Computed properties of Au4Sn3GeAs4 (P1)

Au4Sn3GeAs4 was modelled from AuSnAs (C2; itself a constructed crystal) by replacing 25% of the Sn by Ge in an ordered pattern.

Structure relaxed by r2SCAN in our DFT code. Relaxed separately: the hybrid HSE06 (our DFT code) and PBEsol (our DFT code).

Computing times, on virtual CPUs of a shared AMD EPYC server
Method | k-points | One run
r2SCAN (our DFT code) | 4×4×3 | 3.5 min on 1 CPU
PBEsol (our DFT code) | 4×4×3 | 1.8 min on 1 CPU
r2SCAN+D3(BJ)-ATM (our DFT code) | 4×4×3 | 94 s on 1 CPU
B1WC (VASP) | 3×3×2 | not given
HSE06 (our DFT code) | 3×3×2 | 2.1 min on 2 CPUs
One run is the wall time to compute the 12-atom cell from scratch, at fixed geometry with those k-points, plus any analysis of its bands, orbitals and charges, which differs between methods. Semilocal runs correct the energies, forces and stresses of HSE06 (our DFT code) for a coarse k-mesh, and a single run's time leaves them out.

The HSE06 k-mesh is coarse, which can put its gap about 0.1 eV off.

Property | Method and value
Band gap (eV) | r2SCAN gives 0.12, HSE06 gives 0.34, PBEsol gives 0.00
Formation energy (eV/atom) | r2SCAN gives −0.096, HSE06 gives −0.092, PBEsol gives −0.069
Volume per atom (Å³) | r2SCAN gives 24.32, HSE06 gives 24.44, PBEsol gives 23.45
Bulk modulus (GPa) | PBEsol gives 60
Harmonic-mean hole mass (m_e) | HSE06 gives 0.20

At 0 K, r2SCAN finds no imaginary vibration at the zone centre. Its r2SCAN energy of mixing from AuSnAs and AuGeAs in the C2 structure is +7 meV/atom.

data_Au4Sn3GeAs4
_symmetry_space_group_name_H-M 'P1'
_symmetry_Int_Tables_number 1
_cell_length_a 6.464
_cell_length_b 6.676
_cell_length_c 7.763
_cell_angle_alpha 82.9
_cell_angle_beta 89.92
_cell_angle_gamma 61.61
loop_
_atom_site_label
_atom_site_fract_x
_atom_site_fract_y
_atom_site_fract_z
As1 0.4223 0.433 0.1176
As2 0.9291 0.4227 0.6107
As3 0.3395 0.5984 0.3929
As4 0.8515 0.5654 0.8948
Ge1 0.9205 0.9119 0.3401
Sn1 0.4181 0.9144 0.8375
Sn2 0.3311 0.0857 0.1585
Sn3 0.8385 0.0723 0.6421
Au1 0.1292 0.7339 0.883
Au2 0.6408 0.746 0.3859
Au3 0.3693 0.2681 0.611
Au4 0.8673 0.2483 0.126